Relaxed structures: amorphous Fe81B8Ni6Y5

A learned potential made each cell by melting and quenching, and DFT then relaxed it at 0 K.

A cell of the glass, with its volume free (B7Fe79Ni6Y5), relaxed in r2SCAN:
97
Lattice="10.6193 0 0 0 10.6193 0 0 0 10.6193" pbc="T T T"
Fe 10.296 2.002 0.172
Fe 3.555 2.712 0.251
Fe 9.484 4.391 0.268
Fe 9.456 8.426 0.3
Fe 1.474 3.883 0.519
Fe 5.845 2.139 0.673
Fe 5.424 6.421 0.705
Fe 0.177 6.51 0.82
Fe 1.684 8.431 0.854
Fe 6.933 4.402 1.017
Fe 5.473 9.001 1.042
Fe 8.05 6.528 1.076
Fe 8.277 2.424 1.407
Fe 2.702 6.098 1.542
B 5.141 0.345 1.562
Fe 4.517 4.351 1.864
Fe 9.521 0.397 1.988
Y 2.11 0.502 1.979
Fe 7.955 8.907 2.045
Fe 10.534 2.609 2.463
Fe 0.088 9.049 2.548
Fe 6.927 0.589 2.605
Fe 0.484 4.888 2.565
Fe 4.52 2.001 2.657
Ni 6.067 7.69 2.824
Fe 3.379 8.462 2.759
Fe 2.33 3.129 2.966
Fe 6.566 3.105 2.968
Fe 8.749 4.421 3.014
Fe 9.255 7.035 3.082
Fe 1.289 7.122 3.139
Fe 6.592 5.518 3.299
Fe 4.203 6.34 3.555
Fe 4.874 10.44 3.634
B 6.744 9.395 3.666
Fe 8.562 1.906 3.907
B 1.599 8.934 4.103
Fe 8.864 9.912 4.051
Fe 2.297 5.101 4.174
Fe 4.663 3.953 4.443
Fe 3.556 1.529 4.761
Fe 0.054 5.794 4.834
Fe 5.978 1.789 4.926
Fe 10.332 3.443 4.873
Fe 7.69 7.989 4.899
Fe 5.144 8.497 4.864
Y 0.581 0.672 4.961
Fe 10.368 8.174 4.96
Fe 7.31 3.769 5.227
Fe 3.068 9.78 5.188
Fe 8.408 5.857 5.313
Fe 2.436 7.27 5.283
Fe 7.015 10.383 5.432
Fe 2.27 3.237 5.616
Fe 5.861 6.338 5.599
Fe 3.715 5.382 6.249
Fe 8.791 1.555 6.287
Fe 4.856 0.086 6.532
Ni 1.304 4.993 6.668
Fe 1.404 8.841 6.686
Fe 4.499 3.027 6.796
Fe 4.043 8.093 7.007
Fe 6.399 8.503 7.015
Ni 2.716 1.303 7.062
Fe 10.558 6.827 7.161
Fe 0.639 2.478 7.276
Fe 6.211 4.71 7.295
Fe 6.781 2.42 7.354
Ni 7.715 6.663 7.462
Y 9.111 9.192 7.518
Y 9.19 4.268 7.59
Fe 6.915 0.201 7.785
Fe 2.543 6.57 8.099
Fe 0.76 0.033 8.164
B 4.205 4.919 8.152
Fe 3.064 9.926 8.242
Fe 2.565 3.614 8.458
Fe 9.494 1.552 8.631
Ni 5.244 6.636 8.56
Fe 4.68 1.506 8.786
Fe 5.312 9.44 8.918
Fe 0.78 5.327 9.18
Fe 0.906 8.191 9.17
B 0.542 3.176 9.331
Ni 9.357 6.674 9.339
Fe 7.344 5.456 9.54
Fe 1.918 1.467 9.607
Fe 7.563 2.926 9.629
Fe 5.36 4.002 9.631
Fe 7.015 7.898 9.752
B 2.067 9.909 10.018
Fe 3.469 5.321 10.061
Fe 3.633 8.024 10.093
B 1.951 6.691 10.249
Y 7.6 0.093 10.421
Fe 3.989 0.05 10.535
Fe 0.109 10.303 10.501

A cell of the glass, with its volume free (B9Fe82Ni6Y5), relaxed in r2SCAN:
102
Lattice="10.7614 0 0 0 10.7614 0 0 0 10.7614" pbc="T T T"
B 5.7 3.609 0.002
Fe 8.777 1.906 0.182
Ni 0.474 1.55 0.371
Fe 1.942 3.804 0.406
Fe 10.657 5.31 0.503
Fe 4.623 7.199 0.488
Fe 4.794 9.683 0.47
Fe 4.933 1.334 0.771
B 10.307 3.256 0.777
Fe 9.391 10.323 0.788
Fe 0.192 7.746 0.884
Fe 6.979 8.441 0.96
Fe 8.575 6.381 1.214
B 3.302 5.267 1.32
Fe 0.967 10.055 1.431
B 3.041 10.297 1.439
Fe 4.3 3.527 1.482
Fe 6.849 2.74 1.645
Fe 6.295 5.206 1.587
Fe 2.399 1.698 1.855
Ni 2.766 8.27 1.926
Fe 8.946 3.869 2.204
Fe 1.753 6.181 2.331
B 4.452 10.742 2.393
Fe 0.714 3.822 2.523
Fe 9.213 8.685 2.461
Y 7.061 0.238 2.708
Fe 5.006 8.693 2.68
Fe 4.367 6.309 2.811
Fe 10.166 5.983 2.913
Y 10.344 1.238 2.967
Fe 7.051 7.168 3.01
Fe 2.938 4.167 3.336
Fe 4.296 1.79 3.39
Fe 0.744 8.441 3.42
Fe 2.606 10.464 3.452
Fe 5.602 3.892 3.615
Fe 8.019 5.103 3.984
B 5.962 5.809 4.207
Fe 8.172 2.733 4.425
Fe 2.978 8.06 4.418
Fe 9.402 7.409 4.527
Fe 7.44 9.009 4.513
Fe 10.382 3.828 4.602
Fe 1.154 6.313 4.617
Fe 4.953 10.187 4.605
Fe 1.77 2.27 4.674
Fe 5.284 7.732 4.823
Fe 9.879 9.826 4.8
Fe 6.062 1.97 5.143
Fe 3.935 5.696 5.094
Fe 4.04 3.341 5.387
Fe 7.315 6.722 5.599
Fe 3.611 1.013 5.719
Ni 9.962 1.524 5.697
Fe 1.987 9.88 5.662
Fe 7.933 0.296 5.761
Fe 1.872 4.493 5.88
Fe 6.144 4.562 6.071
Fe 0.409 8.179 6.17
Fe 8.745 8.42 6.629
Y 9.936 5.696 6.732
Fe 5.705 0.324 6.845
Fe 2.338 6.812 6.792
Fe 6.487 8.85 6.803
Fe 1.148 0.92 6.922
Fe 5.098 6.842 7.03
Fe 4.079 9.108 6.986
Fe 0.317 3.161 7.091
Ni 10.188 10.137 7.242
Fe 2.711 2.782 7.251
Fe 5.147 2.51 7.492
Y 8.07 2.878 7.46
Fe 3.947 4.839 7.581
Fe 3.266 0.544 8.013
Fe 7.259 6.504 7.958
Fe 1.856 9.282 8.079
Ni 7.69 10.718 8.191
Fe 10.047 1.356 8.539
Fe 1.709 4.781 8.68
Fe 6.124 4.462 8.805
Fe 0.808 7.162 8.881
Fe 3.432 7.347 8.87
B 5.247 6.393 9.028
Fe 1.528 2.126 9.149
Fe 5.261 0.246 9.167
Fe 5.769 8.508 9.185
B 3.768 9.513 9.154
Fe 9.206 5.693 9.409
Fe 10.372 3.592 9.476
Y 8.877 8.421 9.484
Fe 3.898 2.742 9.608
B 8.971 0.217 9.704
Fe 0.386 10.329 9.72
Ni 6.563 2.152 9.752
Fe 4.213 5.046 10.239
Fe 2.81 0.392 10.334
Fe 6.831 6.382 10.32
Fe 2.268 8.796 10.484
Fe 7.973 4.134 10.635
Fe 7.128 10.639 10.6
Fe 2.142 6.365 10.737

A cell of the glass, with its volume free (B7Fe79Ni6Y5), relaxed in r2SCAN:
97
Lattice="10.6311 0 0 0 10.6311 0 0 0 10.6311" pbc="T T T"
Fe 4.204 2.915 0.172
Fe 8.719 2.654 0.304
Y 6.577 6.907 0.304
Fe 6.057 4.168 0.603
Y 3.656 8.066 0.64
Fe 8.837 8.742 0.673
Fe 9.953 6.413 0.802
Fe 0.754 8.38 0.803
Fe 2.355 4.588 0.949
Fe 2.15 2.226 1.142
Fe 0.106 3.972 1.083
Fe 4.467 0.724 1.207
Fe 2.161 10.398 1.158
Fe 8.425 0.428 1.316
Fe 8.312 4.794 1.476
B 6.45 0.709 1.742
Fe 0.035 1.571 1.732
Fe 4.152 5.571 1.911
Fe 1.564 6.488 2.198
Fe 6.496 9.341 2.185
Fe 6.849 2.653 2.367
Fe 10.424 10.085 2.615
Fe 4.152 3.211 2.665
B 8.519 9.18 2.663
Fe 7.975 7.015 2.812
Fe 9.237 2.936 2.909
Fe 6.176 5.06 2.893
Fe 10.15 7.773 2.879
Ni 5.516 7.38 2.996
Fe 1.828 8.874 3.022
Fe 4.094 9.701 3.063
Fe 10.27 5.314 3.232
Fe 2.151 0.896 3.347
Fe 1.156 3.116 3.396
Fe 7.885 0.333 3.553
Fe 5.364 1.166 3.68
Fe 3.435 7.198 3.745
Fe 2.277 5.112 4.147
Fe 7.999 4.599 4.177
B 5.801 3.277 4.256
Fe 10.124 1.147 4.419
Fe 6.019 9.238 4.56
Fe 0.996 7.384 4.741
Fe 9.103 9.087 4.746
Fe 7.697 2.343 4.776
Fe 4.68 5.143 4.873
Ni 6.822 6.635 4.863
Fe 3.556 2.941 4.978
Fe 9.177 6.525 5.083
Ni 1.03 9.982 5.089
Fe 3.6 0.438 5.173
Fe 10.009 3.561 5.246
B 1.459 3.755 5.503
Fe 3.08 8.766 5.475
Fe 7.397 0.255 5.885
Fe 1.508 1.762 5.862
Fe 5.682 1.893 6.095
Fe 5.064 7.435 6.099
Ni 6.613 4.327 6.175
Fe 0.645 5.591 6.203
Fe 2.886 6.396 6.217
Fe 7.374 8.649 6.512
B 4.747 3.689 6.654
Fe 4.976 9.878 6.76
Fe 2.803 4.031 7.116
Fe 9.635 7.634 7.088
Ni 1.249 8.244 7.111
Y 10.164 0.013 7.297
Fe 9.175 5.135 7.251
Fe 2.434 10.387 7.279
Fe 7.2 6.509 7.366
Fe 0.44 3.484 7.478
Fe 3.831 1.667 7.575
Ni 4.914 5.544 7.601
Y 8.211 2.578 7.711
B 1.697 1.898 7.955
Fe 3.475 7.958 7.986
Fe 6.366 0.457 8.28
Fe 5.751 8.228 8.485
Fe 5.369 3.164 8.579
Fe 7.967 8.917 8.821
Fe 7.152 4.72 9.149
Y 1.307 6.157 9.131
Fe 4.214 9.987 9.148
Fe 8.795 6.609 9.248
Fe 10.239 8.53 9.285
Fe 2.195 3.445 9.408
Fe 1.843 9.271 9.369
Fe 8.594 0.486 9.638
B 4.793 1.268 9.602
Fe 0.145 2.16 9.574
Fe 9.65 4.392 9.56
Fe 2.603 1.04 9.673
Fe 4.196 5.178 9.815
Fe 6.554 1.868 10.491
Fe 6.338 10.024 10.508
Fe 0.09 10.595 10.591

A cell of the glass, with its volume free (B9Fe83Ni6Y5), relaxed in r2SCAN:
103
Lattice="10.8014 0 0 0 10.8014 0 0 0 10.8014" pbc="T T T"
Fe 6.614 4.591 0.147
Fe 10.129 7.444 0.199
Fe 4.588 9.188 0.157
Fe 2.333 1.9 0.25
Fe 4.44 0.791 0.508
Fe 4.415 3.286 0.673
Fe 3.554 5.658 0.798
Fe 2.61 8.002 0.807
Fe 2.358 10.416 0.942
Fe 7.923 6.456 1.041
Fe 8.735 9.221 0.96
Fe 6.615 10.637 1.025
B 8.303 4.371 1.305
Fe 10.159 5.316 1.657
Fe 6.369 8.16 1.747
B 4.396 7.526 1.817
Fe 0.306 9.45 1.756
Fe 9.157 0.628 1.913
Fe 9.722 3.03 1.893
Fe 1.858 4.045 1.953
Fe 0.802 1.464 2.146
Fe 5.773 5.765 2.177
Fe 1.03 6.95 2.151
Fe 3.372 1.673 2.613
Y 6.756 2.449 2.603
Fe 4.574 9.964 2.624
Fe 9.222 7.546 2.671
Fe 4.187 3.942 2.904
B 9.338 9.594 3.004
Fe 3.398 6.1 3.139
Fe 7.135 9.697 3.255
Fe 2.144 10.474 3.349
B 10.395 6.119 3.476
Fe 8.525 4.974 3.556
Fe 2.677 8.251 3.711
Fe 5.082 7.801 3.901
Fe 9.808 2.177 3.977
Fe 0.212 4.164 4.038
Fe 10.752 10.754 3.989
Fe 7.359 7.071 4.147
Fe 0.208 8.407 4.148
Fe 1.391 6.211 4.397
Fe 1.636 1.881 4.544
Fe 5.476 5.211 4.52
B 8.88 8.697 4.479
Fe 8.553 0.104 4.596
B 5.411 9.701 4.714
Fe 4.515 2.627 4.862
Fe 2.677 4.15 4.913
Fe 3.803 0.292 5.02
Fe 6.249 0.803 5.007
B 8.132 1.959 5.148
Fe 9.795 6.554 5.389
Ni 6.725 3.223 5.542
Fe 7.224 9.138 5.625
Fe 3.445 6.362 5.707
Fe 9.173 3.643 5.846
Fe 3.661 8.786 5.941
Fe 1.444 10.261 5.896
Fe 10.186 1.207 6.061
Fe 7.428 5.46 6.052
Fe 5.707 7.339 6.278
Fe 1.335 7.892 6.267
Fe 9.855 9.248 6.393
Fe 0.682 3.207 6.519
Fe 1 5.533 6.552
Fe 2.997 1.946 6.66
Fe 5.017 4.728 6.817
Fe 5.359 10.199 6.865
B 1.189 1.198 6.986
Ni 8.364 7.366 7.003
Fe 5.25 1.807 7.141
Y 7.941 0.688 7.444
Fe 2.832 4.132 7.594
Fe 9.413 5.199 7.624
B 0.647 9.019 7.903
Ni 7.254 9.045 8.028
Fe 10.754 0.138 8.23
Y 7.257 3.631 8.322
Fe 6.306 6.295 8.318
Fe 10.655 7.099 8.288
Fe 5.114 8.492 8.599
Ni 9.895 2.585 8.66
Fe 0.633 4.639 8.712
Y 2.821 6.903 8.67
Y 2.879 10.454 8.66
Fe 1.493 2.242 8.782
Fe 9.45 9.106 9.041
Fe 4.008 2.315 9.153
Fe 5.76 0.031 9.33
Fe 4.757 4.674 9.345
Fe 8.316 6.858 9.413
Ni 0.893 8.952 9.998
Fe 8.38 0.192 10.141
Fe 2.528 4.107 10.085
Fe 9.383 4.884 10.197
Ni 6.232 2.106 10.305
Fe 6.976 8.694 10.271
Fe 0.039 0.634 10.638
Fe 5.417 6.848 10.645
Fe 8.501 2.527 10.749
Fe 0.321 3.251 10.797
Fe 1.059 5.858 10.763
